Relaxed point defects in MgMoN2 (P63/mmc)

Each is one defect in a periodic cell, named by the atoms that it adds and removes. Nearby atoms may have rearranged, and its site needn't be the most stable one. Unless it was free, the lattice is the bulk crystal's, which may come from another functional.

Mo in place of one Mg atom (Mg23Mo25N48, charge +2, atomic moments summing to 1.9 μB), loosely relaxed in HSE06:
96
Lattice="8.7278 5.039 0 0 10.078 0 0 0 10.5266" pbc="T T T"
Mg 1.479 7.515 0.003
Mg 2.962 10.079 0.001
N 0 3.358 1.349
N 7.289 5.868 1.31
N 0.011 8.416 1.339
N 1.445 10.896 1.335
N 5.821 13.437 1.349
N 2.912 3.36 1.353
N 1.457 5.873 1.357
N 4.358 5.879 1.353
N 2.91 8.399 1.354
N 5.816 8.401 1.352
N 4.369 10.919 1.356
N 7.275 10.915 1.354
Mo 0.004 1.684 2.625
Mo 1.455 4.196 2.627
Mo 4.365 4.197 2.626
Mo 0.005 6.715 2.622
Mo 2.912 6.717 2.629
Mo 5.82 6.717 2.617
Mo 1.469 9.228 2.642
Mo 4.37 9.236 2.629
Mo 7.274 9.239 2.626
Mo 2.914 11.756 2.62
Mo 5.82 11.756 2.628
Mo 7.27 14.272 2.628
N 2.909 3.355 3.898
N 5.82 3.36 3.9
N 1.452 5.876 3.899
N 4.368 5.879 3.897
N 7.274 5.878 3.894
N 0 8.395 3.903
N 2.912 8.397 3.908
N 5.82 8.393 3.897
N 8.726 8.395 3.899
N 1.457 10.917 3.901
N 4.363 10.921 3.899
N 7.277 10.92 3.899
Mg 0 0.001 5.26
Mg 1.454 2.519 5.258
Mg 4.364 2.52 5.26
Mg 0 5.039 5.26
Mg 2.909 5.039 5.26
Mg 5.819 5.039 5.256
Mg 1.454 7.559 5.263
Mg 4.364 7.559 5.26
Mg 7.273 7.559 5.256
Mg 2.908 10.079 5.263
Mg 5.819 10.08 5.259
Mg 7.274 12.599 5.261
N -0.001 1.684 6.617
N 2.906 1.679 6.62
N 1.451 4.197 6.621
N 4.365 4.198 6.62
N 7.27 4.201 6.619
N 0.001 6.724 6.621
N 2.906 6.724 6.623
N 5.816 6.721 6.612
N 1.453 9.239 6.626
N 4.359 9.239 6.622
N 7.274 9.241 6.62
N 5.819 11.763 6.622
Mo 1.456 0.845 7.892
Mo 2.908 3.361 7.892
Mo 5.813 3.361 7.899
Mo 1.452 5.878 7.894
Mo 4.358 5.883 7.891
Mo 7.259 5.889 7.877
Mo 2.909 8.401 7.903
Mo 5.813 8.401 7.891
Mo 8.723 8.405 7.898
Mo 4.362 10.922 7.893
Mo 7.274 10.921 7.893
Mo 8.724 13.436 7.895
N 2.906 1.681 9.171
N 1.453 4.202 9.166
N 4.358 4.2 9.163
N 7.282 4.222 9.185
N 0 6.722 9.172
N 2.91 6.716 9.167
N 5.818 6.719 9.166
N 8.716 6.703 9.181
N 1.439 9.25 9.21
N 4.369 9.24 9.167
N 7.27 9.244 9.163
N 5.816 11.758 9.166
Mo 0 0.001 10.523
Mg 4.364 2.52 10.522
Mg 1.474 2.553 10.523
Mg 0 5.039 10.522
Mg 2.907 5.036 10.523
Mg 5.765 5.039 10.52
Mg 4.364 7.559 10.522
Mg 7.248 7.603 10.518
Mg 5.821 10.082 10.523
Mg 7.254 12.564 10.524

Mo in place of one Mg atom (Mg23Mo25N48, charge +1, atomic moments summing to 2.8 μB), relaxed in HSE06:
96
Lattice="8.7278 5.039 0 0 10.078 0 0 0 10.5266" pbc="T T T"
N 1.451 0.839 1.364
N 2.911 3.361 1.353
N 5.822 3.363 1.351
N 1.453 5.877 1.354
N 4.361 5.882 1.353
N 7.275 5.878 1.362
N -0.001 8.402 1.363
N 2.903 8.402 1.351
N 5.814 8.4 1.353
N 8.727 8.394 1.351
N 4.365 10.92 1.354
N 7.272 10.915 1.353
Mo 2.916 1.683 2.628
Mo 1.455 4.2 2.628
Mo 4.364 4.199 2.628
Mo 7.268 4.196 2.643
Mo -0.001 6.712 2.628
Mo 2.91 6.719 2.628
Mo 5.812 6.724 2.629
Mo 8.727 6.726 2.644
Mo 1.461 9.235 2.644
Mo 4.364 9.238 2.628
Mo 7.273 9.238 2.628
Mo 5.819 11.758 2.628
N 1.458 0.844 3.911
N 2.91 3.359 3.904
N 5.816 3.36 3.906
N 1.452 5.878 3.903
N 4.362 5.881 3.904
N 7.267 5.882 3.911
N 2.909 8.398 3.907
N 5.816 8.4 3.904
N 8.727 8.4 3.907
N 4.364 10.92 3.903
N 7.273 10.917 3.904
N 8.727 13.433 3.911
Mg 0 0.001 5.26
Mg 1.455 2.522 5.26
Mg 4.364 2.52 5.26
Mg 0 5.04 5.26
Mg 2.909 5.039 5.259
Mg 5.816 5.039 5.26
Mg 1.456 7.557 5.26
Mg 4.364 7.559 5.26
Mg 7.272 7.561 5.26
Mg 2.911 10.079 5.259
Mg 5.819 10.079 5.26
Mg 7.272 12.596 5.259
N 0 1.685 6.609
N 2.911 1.68 6.614
N 1.454 4.201 6.616
N 4.364 4.197 6.616
N 7.27 4.196 6.609
N 0.001 6.718 6.613
N 2.912 6.718 6.616
N 5.818 6.72 6.613
N 1.46 9.236 6.609
N 4.365 9.237 6.616
N 7.275 9.24 6.616
N 5.818 11.759 6.616
Mo 1.459 0.844 7.877
Mo 0 3.367 7.892
Mo 2.908 3.359 7.891
Mo 5.812 3.357 7.892
Mo 1.454 5.88 7.892
Mo 4.364 5.88 7.891
Mo 7.266 5.882 7.876
Mo 0 8.392 7.876
Mo 2.915 8.394 7.891
Mo 5.817 8.4 7.892
Mo 4.364 10.918 7.892
Mo 7.272 10.918 7.891
N 0 1.677 9.157
N 2.905 1.677 9.169
N 1.455 4.203 9.167
N 4.362 4.198 9.166
N 7.277 4.201 9.156
N 0 6.724 9.169
N 2.913 6.718 9.167
N 5.824 6.716 9.169
N 1.453 9.24 9.159
N 4.366 9.236 9.167
N 7.274 9.241 9.166
N 5.816 11.757 9.167
Mo 0 0.001 10.523
Mg 1.468 2.544 10.523
Mg 4.364 2.52 10.523
Mg 0 5.039 10.523
Mg 2.909 5.04 10.523
Mg 5.791 5.04 10.523
Mg 1.468 7.536 10.523
Mg 4.364 7.559 10.523
Mg 7.259 7.582 10.523
Mg 2.936 10.078 10.524
Mg 5.818 10.078 10.522
Mg 7.259 12.574 10.524

Mo in place of one Mg atom (Mg23Mo25N48, atomic moments summing to 1.8 μB), relaxed in HSE06:
96
Lattice="8.7278 5.039 0 0 10.078 0 0 0 10.5266" pbc="T T T"
Mg 5.806 5.036 0
Mg 7.27 7.57 -0.001
N 5.816 3.362 1.346
N 2.901 8.402 1.348
N 8.724 8.398 1.345
N 1.449 0.848 1.376
N 2.909 3.362 1.351
N 1.453 5.879 1.352
N 4.362 5.883 1.352
N 7.273 5.874 1.374
N 5.814 8.398 1.352
N 4.364 10.919 1.352
N 7.271 10.916 1.351
N 8.716 13.441 1.375
Mo 2.911 1.682 2.629
Mo 1.45 4.198 2.628
Mo 4.36 4.199 2.628
Mo 2.909 6.72 2.627
Mo 5.814 6.722 2.629
Mo 1.46 9.238 2.644
Mo 4.361 9.236 2.628
Mo 7.272 9.24 2.628
Mo 5.817 11.763 2.629
Mo 8.726 11.754 2.629
Mo 0.004 1.7 2.652
Mo 7.254 14.262 2.657
N 1.459 0.842 3.918
N 2.907 3.361 3.905
N 5.807 3.357 3.918
N 1.453 5.878 3.905
N 4.359 5.883 3.905
N 7.265 5.884 3.917
N 0.002 8.392 3.918
N 2.909 8.398 3.907
N 5.813 8.4 3.905
N 8.724 8.407 3.915
N 4.364 10.918 3.905
N 7.27 10.917 3.906
Mg 0 0 5.259
Mg 1.455 2.522 5.26
Mg 4.364 2.52 5.259
Mg 0 5.04 5.26
Mg 2.909 5.038 5.26
Mg 5.815 5.039 5.26
Mg 1.456 7.557 5.26
Mg 4.364 7.559 5.26
Mg 7.272 7.561 5.259
Mg 2.912 10.079 5.259
Mg 5.819 10.08 5.26
Mg 7.272 12.596 5.26
N 1.457 4.201 6.614
N 4.364 4.199 6.615
N 7.268 4.198 6.602
N 0.003 6.711 6.605
N 2.915 6.718 6.615
N 5.819 6.72 6.613
N 8.725 6.725 6.602
N 1.462 9.234 6.602
N 4.368 9.235 6.615
N 7.274 9.24 6.615
N 2.92 11.761 6.602
N 5.82 11.757 6.614
Mo 1.473 0.856 7.863
Mo 0.002 3.364 7.891
Mo 2.909 3.355 7.891
Mo 5.816 3.358 7.891
Mo 1.456 5.878 7.892
Mo 4.366 5.881 7.892
Mo 7.267 5.88 7.876
Mo 2.913 8.396 7.891
Mo 5.818 8.398 7.892
Mo 4.367 10.919 7.892
Mo 7.277 10.92 7.892
Mo 8.723 13.418 7.868
N 0.012 1.677 9.145
N 1.454 9.244 9.146
N 7.278 14.271 9.144
N 1.456 4.202 9.168
N 4.364 4.199 9.168
N 0.004 6.72 9.175
N 2.913 6.72 9.168
N 5.827 6.716 9.172
N 4.365 9.235 9.168
N 7.274 9.239 9.167
N 2.911 11.756 9.174
N 5.819 11.756 9.169
Mo -0.001 0.001 10.524
Mg 1.464 2.535 10.522
Mg 4.364 2.52 10.523
Mg 0 5.04 10.523
Mg 2.909 5.04 10.523
Mg 1.457 7.549 10.521
Mg 4.364 7.559 10.523
Mg 2.92 10.082 10.52
Mg 5.818 10.078 10.523
Mg 7.263 12.583 10.525

Mo in place of one Mg atom (Mg23Mo25N48, charge -1, atomic moments summing to 0.8 μB), loosely relaxed in HSE06:
96
Lattice="8.7278 5.039 0 0 10.078 0 0 0 10.5266" pbc="T T T"
N 0.002 3.361 1.35
N 5.817 13.435 1.349
N 2.909 3.365 1.353
N 1.452 5.872 1.353
N 4.364 5.886 1.352
N 7.269 5.883 1.366
N 0.003 8.405 1.365
N 2.904 8.403 1.35
N 5.812 8.395 1.352
N 1.45 10.913 1.366
N 4.37 10.924 1.353
N 7.269 10.915 1.353
Mo 0 1.695 2.645
Mo 2.916 1.684 2.631
Mo 1.455 4.197 2.628
Mo 4.363 4.203 2.627
Mo 7.261 4.192 2.644
Mo 2.909 6.72 2.628
Mo 5.81 6.724 2.63
Mo 1.465 9.233 2.643
Mo 4.363 9.239 2.628
Mo 7.271 9.237 2.628
Mo 5.82 11.759 2.628
Mo 8.727 11.751 2.63
N 0.002 3.368 3.908
N 2.907 3.365 3.904
N 5.811 3.354 3.908
N 1.452 5.873 3.904
N 4.365 5.885 3.904
N 7.264 5.885 3.91
N 0.004 8.397 3.912
N 2.908 8.4 3.907
N 5.813 8.395 3.904
N 1.457 10.916 3.913
N 4.369 10.923 3.904
N 7.268 10.917 3.903
Mg 1.457 2.52 5.259
Mg 4.363 2.522 5.261
Mg 2.908 5.04 5.26
Mg 5.818 5.038 5.26
Mg 8.727 5.041 5.26
Mg 1.456 7.556 5.258
Mg 4.363 7.56 5.263
Mg 7.272 7.56 5.26
Mg 2.911 10.079 5.26
Mg 5.819 10.078 5.259
Mg 8.727 10.079 5.259
Mg 7.272 12.596 5.259
N 0.002 1.692 6.608
N 1.451 4.198 6.615
N 4.364 4.205 6.615
N 0.003 6.719 6.61
N 2.913 6.715 6.616
N 5.814 6.716 6.613
N 1.455 9.232 6.608
N 4.37 9.243 6.615
N 7.276 9.238 6.616
N 2.916 11.757 6.613
N 5.814 11.753 6.615
N 7.271 14.272 6.608
Mo 1.462 0.845 7.875
Mo 2.91 3.36 7.892
Mo 5.809 3.354 7.889
Mo 1.453 5.876 7.892
Mo 4.363 5.88 7.892
Mo 7.269 5.884 7.879
Mo 2.919 8.396 7.89
Mo 5.819 8.397 7.892
Mo 8.726 8.411 7.89
Mo 4.364 10.919 7.892
Mo 7.277 10.92 7.892
Mo 8.725 13.425 7.873
N 0.005 1.689 9.154
N 1.451 4.199 9.168
N 4.363 4.204 9.168
N 0.003 6.727 9.171
N 2.915 6.715 9.167
N 5.819 6.713 9.171
N 1.447 9.236 9.157
N 4.37 9.241 9.168
N 7.277 9.239 9.167
N 2.91 11.753 9.169
N 5.813 11.753 9.167
N 7.278 14.271 9.153
Mo -0.001 0 10.523
Mg 1.467 2.539 10.524
Mg 4.363 2.521 10.521
Mg -0.001 5.04 10.523
Mg 2.908 5.039 10.523
Mg 5.795 5.039 10.524
Mg 1.468 7.536 10.523
Mg 4.364 7.56 10.52
Mg 7.26 7.579 10.524
Mg 2.934 10.079 10.523
Mg 5.819 10.078 10.524
Mg 7.26 12.577 10.523

Mo in place of one Mg atom (Mg23Mo25N48, charge -2), loosely relaxed in HSE06:
96
Lattice="8.7278 5.039 0 0 10.078 0 0 0 10.5266" pbc="T T T"
Mg 5.851 5.037 0.001
Mg 7.29 7.531 0.002
Mg 4.363 7.559 -0.001
Mo 0.037 10.075 0.016
N 2.914 3.365 1.35
N 5.817 3.362 1.335
N 1.448 5.877 1.349
N 4.364 5.885 1.349
N 2.902 8.402 1.327
N 5.813 8.395 1.349
N 8.725 8.398 1.334
N 7.271 10.91 1.349
N 1.491 0.889 1.414
N 7.246 5.89 1.41
N 4.363 10.924 1.35
N 8.702 13.384 1.407
Mo 0.007 1.687 2.637
Mo 2.925 1.692 2.642
Mo 1.458 4.195 2.63
Mo 4.362 4.21 2.629
Mo 2.899 6.715 2.627
Mo 5.809 6.726 2.642
Mo 4.361 9.247 2.627
Mo 7.263 9.234 2.629
Mo 1.437 9.253 2.598
Mo 8.726 11.738 2.642
Mo 5.824 11.756 2.63
Mo 7.266 14.269 2.639
N 1.457 0.841 3.924
N 2.916 3.366 3.916
N 5.821 3.365 3.918
N 1.451 5.871 3.916
N 4.353 5.888 3.914
N 7.268 5.882 3.925
N 0.001 8.397 3.921
N 2.895 8.405 3.906
N 5.804 8.403 3.914
N 8.723 8.393 3.918
N 4.369 10.924 3.916
N 7.272 10.908 3.915
Mg 0 0 5.256
Mg 1.453 2.517 5.258
Mg 4.364 2.52 5.259
Mg 2.91 5.04 5.26
Mg 5.82 5.042 5.261
Mg 1.454 7.563 5.251
Mg 4.36 7.561 5.256
Mg 7.272 7.555 5.26
Mg 2.906 10.076 5.252
Mg 5.818 10.077 5.26
Mg 8.727 10.076 5.259
Mg 7.274 12.601 5.257
N 1.455 4.207 6.607
N 4.362 4.195 6.607
N 7.271 4.199 6.596
N 0 6.722 6.601
N 2.918 6.716 6.608
N 5.825 6.715 6.61
N 8.726 6.721 6.594
N 1.461 9.235 6.589
N 4.372 9.232 6.607
N 7.276 9.242 6.608
N 2.906 11.755 6.6
N 5.812 11.755 6.606
Mo 1.46 0.845 7.876
Mo 0.005 3.367 7.882
Mo 2.903 3.361 7.891
Mo 1.459 5.884 7.891
Mo 4.365 5.873 7.892
Mo 7.279 5.877 7.899
Mo 0 8.39 7.876
Mo 2.915 8.396 7.881
Mo 5.823 8.399 7.893
Mo 4.363 10.912 7.891
Mo 7.267 10.922 7.891
Mo 5.813 13.43 7.882
N 0.013 1.713 9.116
N 1.47 9.229 9.102
N 7.252 14.25 9.122
N 1.455 4.206 9.172
N 4.367 4.196 9.171
N 0.001 6.719 9.184
N 2.911 6.723 9.171
N 5.824 6.716 9.188
N 4.361 9.234 9.171
N 7.279 9.237 9.17
N 2.91 11.757 9.186
N 5.814 11.755 9.172
Mg 1.448 2.509 10.523
Mg 4.364 2.521 10.525
Mg 2.911 5.043 10.524
Mg 1.436 7.582 10.522
Mg 2.883 10.082 10.521
Mg 5.817 10.075 10.524
Mg 8.726 10.078 10.525
Mg 7.281 12.613 10.524

Mo in place of one Mg atom (Mg23Mo25N48, charge +3, atomic moments summing to 1 μB), relaxed in HSE06:
96
Lattice="8.7278 5.039 0 0 10.078 0 0 0 10.5266" pbc="T T T"
Mg 5.774 5.041 0.004
Mg 7.249 7.596 0.004
N 1.424 0.84 1.322
N 7.278 5.876 1.344
N 8.713 13.464 1.321
N 2.909 3.365 1.358
N 5.816 3.363 1.357
N 1.453 5.879 1.356
N 4.357 5.883 1.36
N 2.905 8.4 1.353
N 5.812 8.403 1.36
N 8.725 8.399 1.357
N 4.363 10.92 1.356
N 7.268 10.914 1.359
Mo 2.905 1.684 2.616
Mo 1.45 4.205 2.628
Mo 4.357 4.201 2.629
Mo 7.258 4.2 2.637
Mo 2.905 6.721 2.626
Mo 5.811 6.724 2.625
Mo 8.718 6.732 2.637
Mo 1.454 9.239 2.618
Mo 4.359 9.24 2.626
Mo 7.269 9.242 2.629
Mo 5.812 11.76 2.628
Mo 8.722 11.759 2.617
N 1.449 0.843 3.889
N 2.904 3.355 3.894
N 5.815 3.363 3.9
N 1.447 5.884 3.892
N 4.361 5.882 3.896
N 7.267 5.882 3.901
N 2.9 8.403 3.893
N 5.814 8.399 3.896
N 8.724 8.4 3.9
N 4.357 10.922 3.892
N 7.274 10.924 3.894
N 8.723 13.44 3.889
Mg 0 0.001 5.26
Mg 1.454 2.519 5.26
Mg 4.364 2.52 5.26
Mg 0 5.04 5.26
Mg 2.908 5.038 5.259
Mg 5.818 5.04 5.265
Mg 1.455 7.559 5.255
Mg 4.364 7.559 5.26
Mg 7.273 7.559 5.265
Mg 2.909 10.078 5.254
Mg 5.819 10.08 5.26
Mg 7.273 12.599 5.259
N 0.004 1.678 6.631
N 1.454 4.194 6.626
N 4.371 4.196 6.628
N 0.003 6.718 6.62
N 2.914 6.719 6.624
N 5.827 6.715 6.627
N 1.461 9.236 6.619
N 4.366 9.235 6.624
N 7.28 9.234 6.628
N 2.913 11.755 6.62
N 5.823 11.763 6.626
N 7.278 14.275 6.63
Mo 0.006 3.358 7.903
Mo 2.915 3.357 7.891
Mo 1.458 5.876 7.891
Mo 4.369 5.878 7.894
Mo 7.273 5.878 7.901
Mo 0.009 8.386 7.883
Mo 2.917 8.394 7.894
Mo 5.822 8.397 7.894
Mo 1.469 10.918 7.883
Mo 4.37 10.917 7.891
Mo 7.277 10.913 7.892
Mo 5.823 13.435 7.903
N 0.014 1.654 9.199
N 1.459 4.204 9.161
N 4.364 4.199 9.163
N 0.002 6.719 9.163
N 2.916 6.715 9.16
N 5.822 6.718 9.167
N 1.449 9.242 9.175
N 4.37 9.235 9.16
N 7.274 9.239 9.164
N 2.911 11.755 9.163
N 5.818 11.753 9.161
N 7.304 14.278 9.199
Mo 0 0.001 10.523
Mg 4.364 2.52 10.523
Mg 1.483 2.57 10.523
Mg 0 5.039 10.523
Mg 2.911 5.042 10.523
Mg 1.478 7.521 10.515
Mg 4.364 7.559 10.523
Mg 2.953 10.077 10.516
Mg 5.817 10.076 10.523
Mg 7.244 12.548 10.524

One Mo vacancy (Mg24Mo23N48), loosely relaxed in r2SCAN:
95
Lattice="8.7278 5.039 0 0 10.078 0 0 0 10.5266" pbc="T T T"
Mg 2.883 5.029 0.002
Mg 4.388 7.545 0.003
Mg 1.452 7.587 0
Mg 5.841 10.064 0.003
Mg 7.269 12.626 0.002
Mg 0.001 0.048 0.075
Mg 1.414 2.496 0.074
Mg 7.312 7.536 0.08
N 5.775 3.341 1.349
N 0.009 3.507 1.321
N 7.152 5.799 1.323
N 1.446 5.924 1.348
N 4.327 5.865 1.348
N 2.938 8.384 1.348
N 1.59 10.841 1.308
N 4.392 10.898 1.346
N 7.268 10.955 1.347
N 2.858 3.328 1.357
N 5.863 8.373 1.355
N 0 8.459 1.357
Mo 1.371 4.235 2.624
Mo 4.306 4.177 2.628
Mo 7.199 4.252 2.623
Mo 5.824 6.648 2.636
Mo 2.903 6.725 2.63
Mo 4.407 9.213 2.63
Mo 1.519 9.29 2.63
Mo 7.335 9.269 2.637
Mo 2.895 11.674 2.629
Mo 5.81 11.755 2.63
Mo 8.717 11.819 2.629
N 2.856 3.33 3.899
N 5.774 3.34 3.912
N 0.003 3.506 3.939
N 7.148 5.805 3.937
N 1.447 5.926 3.913
N 4.329 5.867 3.91
N 2.94 8.383 3.912
N 5.864 8.371 3.909
N 1.592 10.839 3.949
N 4.392 10.897 3.913
N 7.267 10.953 3.91
N 8.725 13.499 3.9
Mg 1.413 2.495 5.181
Mg 8.726 5.085 5.184
Mg 7.312 7.536 5.184
Mg 4.339 2.508 5.259
Mg 2.881 5.028 5.255
Mg 5.786 5.021 5.282
Mg -0.001 5.076 5.284
Mg 4.386 7.546 5.26
Mg 1.451 7.586 5.258
Mg 2.942 10.059 5.285
Mg 5.84 10.064 5.26
Mg 7.268 12.627 5.255
N 2.906 1.68 6.604
N 1.452 4.198 6.606
N 4.35 4.196 6.6
N 7.273 4.202 6.605
N 2.91 6.719 6.597
N 5.821 6.717 6.606
N 8.727 6.719 6.595
N 1.453 9.241 6.604
N 4.376 9.231 6.601
N 7.275 9.237 6.607
N 5.819 11.757 6.597
N 8.724 11.772 6.6
Mo 1.453 0.841 7.892
Mo 0 3.359 7.893
Mo 2.9 3.356 7.892
Mo 5.815 3.357 7.892
Mo 1.455 5.883 7.892
Mo 4.36 5.879 7.894
Mo 7.273 5.879 7.893
Mo 2.91 8.395 7.893
Mo 5.826 8.393 7.894
Mo 4.367 10.919 7.893
Mo 7.272 10.922 7.894
Mo 8.726 13.448 7.892
N 2.905 1.679 9.179
N 1.453 4.199 9.18
N 4.35 4.192 9.185
N 7.272 4.201 9.18
N 2.907 6.719 9.189
N 5.821 6.719 9.182
N 8.727 6.719 9.19
N 1.453 9.242 9.179
N 4.373 9.232 9.185
N 7.274 9.236 9.182
N 5.817 11.76 9.189
N 8.727 11.774 9.186
Mg 4.338 2.507 10.525
Mg 5.787 5.023 10.504
Mg 2.943 10.059 10.5
Mg 8.725 10.114 10.503

One Mo vacancy (Mg24Mo23N48, charge -1, atomic moments summing to 0.9 μB), loosely relaxed in r2SCAN:
95
Lattice="8.7278 5.039 0 0 10.078 0 0 0 10.5266" pbc="T T T"
Mg 4.338 2.505 0.004
Mg 2.883 5.03 0.004
Mg 4.389 7.547 0.007
Mg 1.453 7.588 0.006
Mg 5.84 10.062 0.008
Mg 7.269 12.625 0.004
Mg 1.408 2.498 0.092
Mg 8.722 5.09 0.09
Mg 7.313 7.534 0.088
N 2.869 3.344 1.347
N 5.783 3.341 1.346
N 7.136 5.806 1.317
N 1.45 5.917 1.344
N 4.327 5.864 1.348
N 2.946 8.382 1.339
N 8.719 8.55 1.318
N 1.564 10.851 1.32
N 4.396 10.895 1.338
N 7.27 10.957 1.347
N 8.72 13.486 1.35
N 5.871 8.366 1.355
Mo 1.409 4.218 2.627
Mo 4.317 4.178 2.629
Mo 7.224 4.232 2.627
Mo 5.827 6.629 2.633
Mo 2.901 6.723 2.63
Mo 4.409 9.214 2.629
Mo 1.519 9.292 2.629
Mo 7.359 9.275 2.633
Mo 2.895 11.688 2.629
Mo 5.811 11.756 2.63
Mo 8.724 11.812 2.629
N 2.869 3.344 3.911
N 5.782 3.34 3.914
N 7.134 5.81 3.942
N 1.451 5.918 3.916
N 4.329 5.865 3.91
N 2.947 8.382 3.92
N 5.871 8.366 3.906
N 8.716 8.549 3.942
N 1.566 10.85 3.938
N 4.396 10.894 3.921
N 7.271 10.955 3.911
N 8.719 13.486 3.908
Mg 1.408 2.499 5.166
Mg 8.721 5.09 5.168
Mg 7.313 7.534 5.174
Mg 4.339 2.505 5.254
Mg 2.882 5.029 5.255
Mg 5.785 5.02 5.28
Mg 4.388 7.548 5.254
Mg 1.453 7.587 5.253
Mg 2.935 10.063 5.273
Mg 5.84 10.062 5.253
Mg 8.727 10.115 5.279
Mg 7.269 12.626 5.254
N 2.904 1.679 6.602
N 1.452 4.198 6.603
N 4.35 4.195 6.598
N 7.272 4.202 6.603
N 2.909 6.719 6.596
N 5.819 6.718 6.604
N 8.725 6.721 6.593
N 1.452 9.242 6.602
N 4.374 9.233 6.599
N 7.273 9.237 6.604
N 5.819 11.757 6.596
N 8.725 11.772 6.598
Mo 1.449 0.841 7.893
Mo 2.898 3.355 7.892
Mo 5.813 3.359 7.893
Mo 1.452 5.883 7.893
Mo 4.36 5.88 7.894
Mo 7.271 5.878 7.893
Mo 2.909 8.396 7.893
Mo 5.822 8.394 7.893
Mo 8.726 8.401 7.893
Mo 4.365 10.92 7.893
Mo 7.271 10.921 7.894
Mo 8.725 13.449 7.892
N 2.903 1.68 9.183
N 1.452 4.198 9.183
N 4.349 4.193 9.187
N 7.272 4.201 9.183
N 2.907 6.719 9.19
N 5.82 6.719 9.183
N 8.725 6.72 9.192
N 1.452 9.243 9.183
N 4.372 9.234 9.188
N 7.272 9.236 9.182
N 5.818 11.759 9.19
N 8.726 11.774 9.187
Mg 5.785 5.022 10.506
Mg 2.936 10.063 10.512
Mg 8.726 10.114 10.507

One Mo vacancy (Mg24Mo23N48, charge +2), loosely relaxed in r2SCAN:
95
Lattice="8.7278 5.039 0 0 10.078 0 0 0 10.5266" pbc="T T T"
Mg 1.472 2.505 0.015
Mg 8.666 5.061 0.019
Mg 7.257 12.635 0
Mg 7.243 7.491 0.073
N 2.877 3.359 1.342
N 7.121 5.803 1.314
N 1.448 5.913 1.332
N 2.935 8.377 1.322
N 1.517 10.88 1.34
N 4.379 10.929 1.337
N 7.278 10.96 1.341
N 5.794 3.357 1.36
N 4.342 5.872 1.361
N 5.853 8.403 1.354
N 0 8.453 1.355
N 8.694 8.277 1.876
N 0.885 1.048 2.581
Mo 4.344 4.187 2.638
Mo 7.245 4.249 2.633
Mo 1.532 4.285 2.64
Mo 5.834 6.63 2.637
Mo 2.916 6.726 2.631
Mo 0.011 6.765 2.64
Mo 1.559 9.211 2.609
Mo 4.381 9.241 2.631
Mo 7.209 9.387 2.646
Mo 2.949 11.714 2.63
Mo 5.81 11.786 2.638
N 8.704 8.309 3.477
N 2.864 3.34 3.942
N 5.795 3.358 3.921
N 1.456 5.916 3.942
N 4.341 5.878 3.909
N 2.929 8.415 3.924
N 5.848 8.404 3.912
N 0 8.484 3.92
N 4.372 10.91 3.934
N 7.274 10.964 3.937
N 7.119 5.817 3.959
Mg 7.249 7.501 5.19
Mg 4.35 2.519 5.273
Mg 1.463 2.57 5.273
Mg 5.759 5.021 5.291
Mg 8.603 5.034 5.268
Mg 2.896 5.056 5.277
Mg 1.449 7.601 5.271
Mg 4.377 7.555 5.264
Mg 2.986 10.048 5.311
Mg 5.828 10.078 5.286
Mg 8.725 10.187 5.304
Mg 7.252 12.634 5.268
N 0.007 1.693 6.553
N 2.89 1.676 6.592
N 1.426 4.213 6.59
N 4.339 4.201 6.612
N 7.245 4.202 6.621
N 2.902 6.733 6.605
N 5.808 6.725 6.612
N 4.38 9.234 6.614
N 7.293 9.233 6.581
N 1.445 9.275 6.585
N 5.812 11.763 6.609
N 8.719 11.794 6.611
Mo 1.444 0.85 7.895
Mo 2.89 3.362 7.896
Mo 5.801 3.363 7.899
Mo 1.445 5.897 7.897
Mo 4.35 5.888 7.896
Mo 7.259 5.888 7.893
Mo 2.906 8.408 7.892
Mo 5.825 8.397 7.898
Mo 8.719 8.405 7.893
Mo 4.362 10.923 7.896
Mo 7.27 10.93 7.897
Mo 8.716 13.462 7.894
N 2.899 1.679 9.188
N 1.424 4.199 9.211
N 4.339 4.201 9.185
N 7.257 4.208 9.18
N 2.902 6.731 9.185
N 5.809 6.722 9.181
N 8.72 6.741 9.208
N 4.372 9.239 9.182
N 7.295 9.229 9.213
N 1.445 9.261 9.187
N 5.814 11.764 9.189
N 8.72 11.794 9.182
Mg 4.351 2.522 10.522
Mg 5.767 5.02 10.503
Mg 0 5.144 10.488
Mg 2.892 5.05 10.518
Mg 1.451 7.592 10.513
Mg 4.377 7.554 10.523
Mg 2.946 10.056 10.501
Mg 5.825 10.077 10.51
